Relaxed structures: P4/mbm Mo3B2(110) on Fm-3m Cu(110)

2 cells of Mo3B2(110) on 6 of Cu(110), with [001] along [1-1-1]; the film is strained by +2.9% and −1.6% in the plane and −0.5% along its normal. The learned potential PET-MAD placed the film on the substrate, for up to three pairs of terminations. DFT then relaxed up to 6 Å on each side of the interface, with the rest of the substrate held and the rest of the film rigid, and the same atoms of each slab alone.

The interface (24 B, 60 Cu and 36 Mo atoms), relaxed in r2SCAN+rVV10:
120
Lattice="5.0479 3.5694 0 -5.0479 7.1388 0 0 0 38.4" pbc="T T F"
Cu -1.258 1.783 7.363
Cu 1.266 1.783 7.363
Cu -3.782 5.352 7.363
Cu -1.258 5.352 7.363
Cu 1.266 5.352 7.363
Cu -1.258 8.921 7.363
Cu -2.52 3.568 8.498
Cu 0.004 3.568 8.498
Cu 2.528 3.568 8.498
Cu -5.044 7.137 8.498
Cu -2.52 7.137 8.498
Cu 0.004 7.137 8.498
Cu -1.257 1.785 9.795
Cu 1.267 1.785 9.795
Cu -3.781 5.354 9.795
Cu -1.257 5.354 9.795
Cu 1.267 5.354 9.795
Cu -1.257 8.924 9.795
Cu 0.001 0 11.03
Cu -2.523 3.569 11.03
Cu 0.001 3.569 11.03
Cu 2.525 3.569 11.03
Cu -2.523 7.139 11.03
Cu 0.001 7.139 11.03
Cu -1.262 1.785 12.269
Cu 1.262 1.785 12.269
Cu -3.786 5.354 12.269
Cu -1.262 5.354 12.269
Cu 1.262 5.354 12.269
Cu -1.262 8.924 12.269
Cu 0 0.009 13.536
Cu -0.005 3.556 13.506
Cu 2.518 3.555 13.526
Cu 0.003 7.146 13.502
Cu 2.52 7.139 13.499
Cu -2.519 7.156 13.525
Cu 1.258 1.775 14.816
Cu 1.257 5.338 14.765
Cu 3.772 5.33 14.783
Cu -3.787 5.388 14.779
Cu -1.262 5.36 14.758
Cu -1.252 8.948 14.794
Cu 2.512 7.139 15.941
Cu -0.015 3.55 15.973
Cu -2.527 7.141 16.039
Cu 0.009 7.145 15.958
Cu -0.002 0.035 16.121
Cu 2.5 3.573 16.052
Cu -1.222 1.781 17.343
Cu 1.263 5.348 17.3
Cu -1.269 5.355 17.265
Cu -1.305 8.95 17.294
Cu 1.206 8.959 17.32
Cu 1.294 1.751 17.44
Cu -2.531 3.587 18.325
Cu 0.064 3.56 18.379
Cu -0.05 7.146 18.372
Cu 2.646 3.67 18.584
Cu -2.594 7.012 18.572
Cu 0.034 0.073 18.869
B -0.737 8.881 19.325
B -2.495 8.929 19.581
Mo -1.277 4.596 20.228
Mo 1.308 6.109 20.243
Mo -1.271 1.902 20.465
Mo 1.226 8.866 20.471
Mo 1.228 3.541 20.657
Mo -1.249 7.165 20.696
Mo 1.28 0.911 21.313
Mo 3.763 2.791 21.302
B -2.524 3.603 21.837
B -0.01 5.37 21.909
B -0.581 0.865 22.717
B -4.482 6.345 22.705
B -1.956 8.166 22.746
B 1.954 2.615 22.762
Mo -0.402 3.233 22.756
Mo 2.155 5.012 22.766
Mo -2.167 5.734 22.779
Mo 0.399 7.52 22.756
B -2.526 3.589 23.701
B -0.006 5.379 23.726
Mo 1.247 0.92 24.189
Mo 3.79 2.711 24.194
Mo -1.266 1.813 24.881
Mo 1.254 3.592 24.873
Mo -3.796 5.383 24.876
Mo -1.27 7.173 24.868
Mo -1.27 4.49 25.527
Mo 1.253 6.274 25.527
B -0.009 0.027 26.025
B 2.515 1.812 26.025
Mo -2.932 6.841 26.95
Mo -0.408 8.625 26.95
Mo 0.389 2.143 26.95
B -1.962 2.789 26.98
Mo 2.913 3.927 26.95
B -3.105 4.404 26.981
B 0.562 4.573 26.98
B -0.581 6.189 26.981
B -0.008 0.027 27.931
B 2.516 1.812 27.931
Mo -1.272 4.49 28.432
Mo 1.252 6.275 28.432
Mo -1.29 1.835 29.098
Mo 1.234 3.619 29.098
Mo -3.778 5.356 29.101
Mo -1.255 7.141 29.101
Mo 1.253 0.921 29.766
Mo 3.777 2.706 29.766
B -2.534 3.595 30.335
B -0.01 5.38 30.335
Mo -0.321 3.145 31.039
Mo 2.203 4.929 31.039
Mo -2.226 5.835 31.044
Mo 0.298 7.62 31.044
B -0.578 0.829 31.099
B 1.946 2.614 31.099
B -4.491 6.364 31.103
B -1.967 8.149 31.103

The strained slab of P4/mbm Mo3B2(110) alone (24 B and 36 Mo atoms), relaxed in r2SCAN+rVV10:
60
Lattice="5.0479 3.5694 0 -5.0479 7.1388 0 0 0 25.6" pbc="T T F"
B -0.713 8.877 6.988
B -2.397 8.948 7.224
Mo -1.252 4.463 7.704
Mo 1.256 6.229 7.712
Mo 1.272 3.552 8.021
Mo 1.207 8.887 8.018
Mo -1.321 1.899 8.122
Mo -1.263 7.112 8.05
Mo 1.315 0.952 8.818
Mo 3.768 2.816 8.86
B -2.547 3.624 9.326
B -0.013 5.37 9.335
B -0.562 0.882 10.249
B 1.937 2.639 10.231
Mo -0.384 3.258 10.21
Mo 2.139 5.035 10.223
Mo -2.158 5.758 10.241
B -4.471 6.367 10.196
Mo 0.37 7.546 10.206
B -1.95 8.169 10.211
B -2.531 3.611 11.179
B -0.009 5.394 11.181
Mo 1.256 0.932 11.685
Mo 3.78 2.717 11.69
Mo -3.79 5.394 12.344
Mo -1.271 7.176 12.343
Mo -1.271 1.83 12.36
Mo 1.252 3.61 12.353
Mo -1.27 4.502 13.004
Mo 1.254 6.287 13.004
B -0.009 0.039 13.502
B 2.515 1.824 13.502
Mo 0.39 2.155 14.427
Mo 2.914 3.94 14.427
Mo -2.932 6.853 14.426
Mo -0.408 8.638 14.426
B -1.961 2.801 14.457
B -3.105 4.417 14.457
B 0.563 4.586 14.457
B -0.581 6.202 14.457
B -0.008 0.04 15.407
B 2.516 1.824 15.407
Mo -1.272 4.503 15.908
Mo 1.252 6.288 15.908
Mo -1.29 1.847 16.575
Mo 1.234 3.632 16.575
Mo -3.778 5.369 16.578
Mo -1.254 7.154 16.578
Mo 1.254 0.933 17.243
Mo 3.778 2.718 17.243
B -2.533 3.608 17.811
B -0.01 5.392 17.811
Mo -0.321 3.157 18.515
Mo 2.203 4.942 18.515
Mo -2.226 5.848 18.521
Mo 0.298 7.632 18.521
B -0.578 0.842 18.575
B 1.946 2.626 18.575
B -4.491 6.377 18.579
B -1.967 8.162 18.579

The interface (24 B, 60 Cu and 36 Mo atoms), relaxed in r2SCAN+rVV10:
120
Lattice="5.0479 3.5694 0 -5.0479 7.1388 0 0 0 38.4" pbc="T T F"
Cu -1.258 1.783 7.019
Cu 1.266 1.783 7.019
Cu -3.782 5.352 7.019
Cu -1.258 5.352 7.019
Cu 1.266 5.352 7.019
Cu -1.258 8.921 7.019
Cu -2.52 3.568 8.154
Cu 0.004 3.568 8.154
Cu 2.528 3.568 8.154
Cu -5.044 7.137 8.154
Cu -2.52 7.137 8.154
Cu 0.004 7.137 8.154
Cu -1.257 1.785 9.451
Cu 1.267 1.785 9.451
Cu -3.781 5.354 9.451
Cu -1.257 5.354 9.451
Cu 1.267 5.354 9.451
Cu -1.257 8.924 9.451
Cu 0.001 0 10.687
Cu -2.523 3.569 10.687
Cu 0.001 3.569 10.687
Cu 2.525 3.569 10.687
Cu -2.523 7.139 10.687
Cu 0.001 7.139 10.687
Cu -1.262 1.785 11.925
Cu 1.262 1.785 11.925
Cu -3.786 5.354 11.925
Cu -1.262 5.354 11.925
Cu 1.262 5.354 11.925
Cu -1.262 8.924 11.925
Cu -0.006 3.557 13.183
Cu 2.521 3.571 13.186
Cu -5.043 7.138 13.181
Cu -2.516 7.145 13.176
Cu 0.009 7.142 13.158
Cu 2.517 7.124 13.163
Cu 1.265 1.782 14.411
Cu -1.257 5.344 14.409
Cu 3.78 5.319 14.447
Cu -1.254 8.95 14.426
Cu 1.254 5.309 14.482
Cu -3.77 5.384 14.464
Cu 0.049 7.147 15.587
Cu 2.493 7.116 15.601
Cu -0.025 3.545 15.705
Cu -5.019 7.139 15.728
Cu -2.481 7.138 15.68
Cu 2.489 3.558 15.755
Cu 1.275 1.745 16.869
Cu -1.226 5.361 16.874
Cu -1.191 8.98 16.9
Cu 3.73 5.257 16.955
Cu -3.787 5.452 17.178
Cu 1.304 5.228 17.314
Cu -2.354 3.603 17.924
Cu -0.113 7.145 17.924
Cu 0.105 3.324 18.171
Cu -2.58 7.294 18.174
Cu -0.052 0.415 18.537
Cu 2.625 2.975 18.569
Mo -1.222 5.269 19.721
Mo 1.3 7.011 19.903
Mo -1.278 2.513 20.135
Mo -3.738 6.063 20.147
Mo 1.276 4.42 20.183
Mo -1.185 7.98 20.165
Mo 1.295 1.674 20.858
Mo 3.821 3.461 20.953
B -2.454 4.361 21.441
B -0.001 6.133 21.456
B -0.531 1.597 22.288
B 1.975 3.372 22.291
Mo -0.341 3.979 22.306
Mo -2.12 6.511 22.305
B -4.427 7.113 22.282
B -1.928 8.896 22.296
Mo 2.176 5.783 22.366
Mo 0.42 8.28 22.361
B -2.481 4.363 23.281
B 0.025 6.129 23.285
Mo 1.294 1.675 23.749
Mo 3.822 3.46 23.78
Mo -1.219 2.561 24.443
Mo 1.299 4.339 24.442
Mo -3.754 6.15 24.442
Mo -1.235 7.929 24.442
Mo -1.227 5.246 25.089
Mo 1.297 7.03 25.089
B 0.034 0.783 25.587
B 2.558 2.568 25.587
Mo 0.433 2.893 26.543
B -1.914 3.538 26.543
Mo 2.957 4.677 26.543
B -3.067 5.167 26.544
B 0.61 5.323 26.543
B -0.543 6.951 26.544
Mo -2.889 7.599 26.543
Mo -0.365 9.384 26.543
B 0.035 0.782 27.493
B 2.559 2.567 27.493
Mo -1.229 5.246 28.011
Mo 1.295 7.03 28.011
Mo -1.228 2.564 28.648
Mo 1.296 4.348 28.648
Mo -3.753 6.139 28.65
Mo -1.229 7.923 28.65
Mo 1.296 1.675 29.342
Mo 3.819 3.46 29.342
B -2.492 4.351 29.729
B 0.032 6.136 29.729
B -0.52 1.561 30.67
B 2.004 3.346 30.67
Mo -0.363 4.019 30.726
Mo 2.161 5.804 30.726
Mo -2.099 6.474 30.729
B -4.464 7.142 30.677
Mo 0.425 8.259 30.729
B -1.94 8.927 30.677
B -2.491 4.352 31.442
B 0.033 6.136 31.442

The strained slab of P4/mbm Mo3B2(110) alone (24 B and 36 Mo atoms), relaxed in r2SCAN+rVV10:
60
Lattice="5.0479 3.5694 0 -5.0479 7.1388 0 0 0 25.6" pbc="T T F"
Mo -1.229 5.221 6.992
Mo 1.295 7.006 6.992
Mo -1.26 2.587 7.364
Mo 1.264 4.372 7.364
Mo -3.723 6.071 7.364
Mo -1.199 7.856 7.364
Mo 1.295 1.652 8.117
Mo 3.818 3.437 8.117
B -2.491 4.329 8.604
B 0.032 6.114 8.604
B -0.537 1.565 9.47
B 1.987 3.35 9.47
Mo -0.339 3.962 9.486
Mo 2.185 5.746 9.486
Mo -2.12 6.481 9.486
B -4.446 7.093 9.47
Mo 0.404 8.266 9.486
B -1.922 8.877 9.47
B -2.491 4.329 10.449
B 0.033 6.114 10.449
Mo 1.294 1.652 10.962
Mo 3.818 3.437 10.962
Mo -1.226 2.538 11.61
Mo 1.298 4.323 11.61
Mo -3.757 6.12 11.61
Mo -1.233 7.904 11.61
Mo -1.229 5.222 12.261
Mo 1.295 7.007 12.261
B 0.033 0.759 12.759
B 2.557 2.544 12.759
Mo 0.431 2.869 13.715
B -1.915 3.514 13.715
Mo 2.955 4.654 13.715
B -3.068 5.143 13.716
B 0.609 5.299 13.715
B -0.544 6.928 13.716
Mo -2.891 7.575 13.714
Mo -0.367 9.36 13.714
B 0.034 0.759 14.665
B 2.558 2.543 14.665
Mo -1.231 5.222 15.183
Mo 1.293 7.007 15.183
Mo -1.229 2.54 15.819
Mo 1.294 4.325 15.819
Mo -3.755 6.115 15.821
Mo -1.231 7.899 15.821
Mo 1.294 1.651 16.514
Mo 3.818 3.436 16.514
B -2.493 4.327 16.9
B 0.031 6.112 16.9
B -0.522 1.538 17.842
B 2.002 3.322 17.842
B -4.466 7.119 17.848
B -1.942 8.903 17.848
Mo -0.365 3.995 17.898
Mo 2.159 5.78 17.898
Mo -2.101 6.45 17.9
Mo 0.423 8.235 17.9
B -2.493 4.328 18.614
B 0.031 6.112 18.614

The interface (24 B, 60 Cu and 36 Mo atoms), relaxed in r2SCAN+rVV10:
120
Lattice="5.0479 3.5694 0 -5.0479 7.1388 0 0 0 38.4" pbc="T T F"
Cu -1.258 1.783 7.208
Cu 1.266 1.783 7.208
Cu -3.782 5.352 7.208
Cu -1.258 5.352 7.208
Cu 1.266 5.352 7.208
Cu -1.258 8.921 7.208
Cu -2.52 3.568 8.343
Cu 0.004 3.568 8.343
Cu 2.528 3.568 8.343
Cu -5.044 7.137 8.343
Cu -2.52 7.137 8.343
Cu 0.004 7.137 8.343
Cu -1.257 1.785 9.64
Cu 1.267 1.785 9.64
Cu -3.781 5.354 9.64
Cu -1.257 5.354 9.64
Cu 1.267 5.354 9.64
Cu -1.257 8.924 9.64
Cu 0.001 0 10.875
Cu -2.523 3.569 10.875
Cu 0.001 3.569 10.875
Cu 2.525 3.569 10.875
Cu -2.523 7.139 10.875
Cu 0.001 7.139 10.875
Cu -1.262 1.785 12.113
Cu 1.262 1.785 12.113
Cu -3.786 5.354 12.113
Cu -1.262 5.354 12.113
Cu 1.262 5.354 12.113
Cu -1.262 8.924 12.113
Cu -0.012 7.136 13.34
Cu 0.009 0.013 13.373
Cu -0.005 3.556 13.361
Cu 2.528 3.566 13.37
Cu -2.515 7.145 13.359
Cu 2.508 7.12 13.364
Cu 1.28 1.803 14.644
Cu -1.285 5.301 14.616
Cu 1.24 5.311 14.618
Cu 3.783 5.35 14.608
Cu 1.255 8.927 14.614
Cu -1.254 8.961 14.648
Cu -0.036 7.096 15.754
Cu -2.511 7.152 15.808
Cu 0.019 0.029 15.891
Cu 0.008 3.523 15.899
Cu 2.533 3.601 15.924
Cu 2.465 7.095 15.856
Cu -1.274 1.825 17.108
Cu -1.247 5.184 17.123
Cu 1.188 8.878 17.124
Cu 1.281 1.854 17.213
Cu 1.225 5.279 17.162
Cu -1.336 9.026 17.213
Cu -0.091 7.126 18.089
Cu -2.559 6.947 18.157
Cu -0.059 0.16 18.38
Cu 2.504 7.075 18.379
Cu -0.034 3.007 19.047
Cu 2.529 4.46 19.105
B -3.818 5.546 19.378
B -1.301 7.349 19.654
B -0.73 1.191 20.294
B -1.849 2.729 20.294
Mo -1.674 5.227 20.28
Mo -0.913 9.406 20.324
B 1.756 2.958 20.356
B 0.703 4.533 20.355
Mo 0.871 6.933 20.407
Mo -3.461 7.744 20.392
B -3.812 5.54 21.203
B -1.297 7.313 21.358
Mo -0.045 2.87 21.804
Mo 2.501 4.631 21.819
Mo -0.045 0.185 22.402
Mo 2.484 1.985 22.434
Mo -2.539 3.749 22.396
Mo -0.032 5.511 22.425
Mo -2.561 6.412 23.067
Mo -0.027 8.224 23.07
B -1.295 1.964 23.6
B 1.228 3.749 23.608
Mo 0.837 1.622 24.543
Mo -0.907 4.09 24.549
B -3.256 4.734 24.529
Mo 1.618 5.879 24.54
B -4.381 6.332 24.53
B -0.734 6.527 24.529
B -1.854 8.108 24.529
Mo 3.366 3.408 24.555
B -1.294 1.965 25.502
B 1.229 3.749 25.502
Mo -2.557 6.426 26
Mo -0.033 8.211 26
Mo -0.038 0.186 26.645
Mo 2.486 1.971 26.645
Mo -2.552 3.741 26.645
Mo -0.028 5.526 26.645
Mo -0.033 2.857 27.293
Mo 2.491 4.642 27.293
B -3.82 5.533 27.813
B -1.296 7.318 27.813
B -0.727 1.16 28.771
B -1.865 2.768 28.772
B 1.797 2.944 28.771
B 0.658 4.553 28.772
Mo -1.661 5.16 28.775
Mo 0.863 6.944 28.775
Mo -3.456 7.696 28.777
Mo -0.932 9.48 28.777
B -3.82 5.532 29.673
B -1.296 7.317 29.673
Mo -0.033 2.856 30.131
Mo 2.491 4.64 30.131
Mo -0.02 0.16 30.87
Mo 2.504 1.945 30.87
Mo -2.569 3.767 30.871
Mo -0.045 5.552 30.871
Mo -2.558 6.427 31.275
Mo -0.034 8.212 31.275

The strained slab of P4/mbm Mo3B2(110) alone (24 B and 36 Mo atoms), relaxed in r2SCAN+rVV10:
60
Lattice="5.0479 3.5694 0 -5.0479 7.1388 0 0 0 25.6" pbc="T T F"
B -3.817 5.516 6.963
B -1.293 7.3 6.963
B -0.753 1.183 7.714
B -1.833 2.71 7.714
B 1.771 2.967 7.714
B 0.691 4.495 7.714
Mo -1.688 5.183 7.654
Mo 0.835 6.968 7.654
Mo -3.421 7.633 7.654
Mo -0.897 9.418 7.654
B -3.817 5.516 8.683
B -1.293 7.3 8.683
Mo -0.031 2.839 9.116
Mo 2.493 4.623 9.116
Mo -0.038 0.172 9.748
Mo 2.486 1.957 9.748
Mo -2.547 3.72 9.749
Mo -0.023 5.505 9.749
Mo -2.555 6.408 10.399
Mo -0.03 8.193 10.399
B -1.293 1.946 10.928
B 1.231 3.731 10.928
Mo 0.842 1.605 11.882
Mo 3.366 3.39 11.882
Mo -0.903 4.072 11.882
B -3.252 4.718 11.873
Mo 1.621 5.857 11.882
B -4.381 6.314 11.873
B -0.728 6.502 11.873
B -1.857 8.098 11.873
B -1.292 1.947 12.84
B 1.232 3.731 12.84
Mo -2.555 6.408 13.338
Mo -0.031 8.193 13.338
Mo -0.035 0.168 13.984
Mo 2.489 1.953 13.984
Mo -2.55 3.723 13.984
Mo -0.026 5.508 13.984
Mo -0.031 2.839 14.632
Mo 2.493 4.624 14.632
B -3.818 5.515 15.152
B -1.294 7.3 15.152
B -0.724 1.142 16.11
B -1.863 2.75 16.111
B 1.8 2.926 16.11
B 0.661 4.535 16.111
Mo -1.659 5.141 16.114
Mo 0.865 6.926 16.114
Mo -3.453 7.677 16.115
Mo -0.929 9.462 16.115
B -3.818 5.514 17.012
B -1.294 7.299 17.012
Mo -0.031 2.837 17.47
Mo 2.493 4.622 17.47
Mo -0.017 0.142 18.209
Mo 2.507 1.927 18.209
Mo -2.566 3.749 18.209
Mo -0.042 5.534 18.209
Mo -2.556 6.409 18.614
Mo -0.032 8.194 18.614
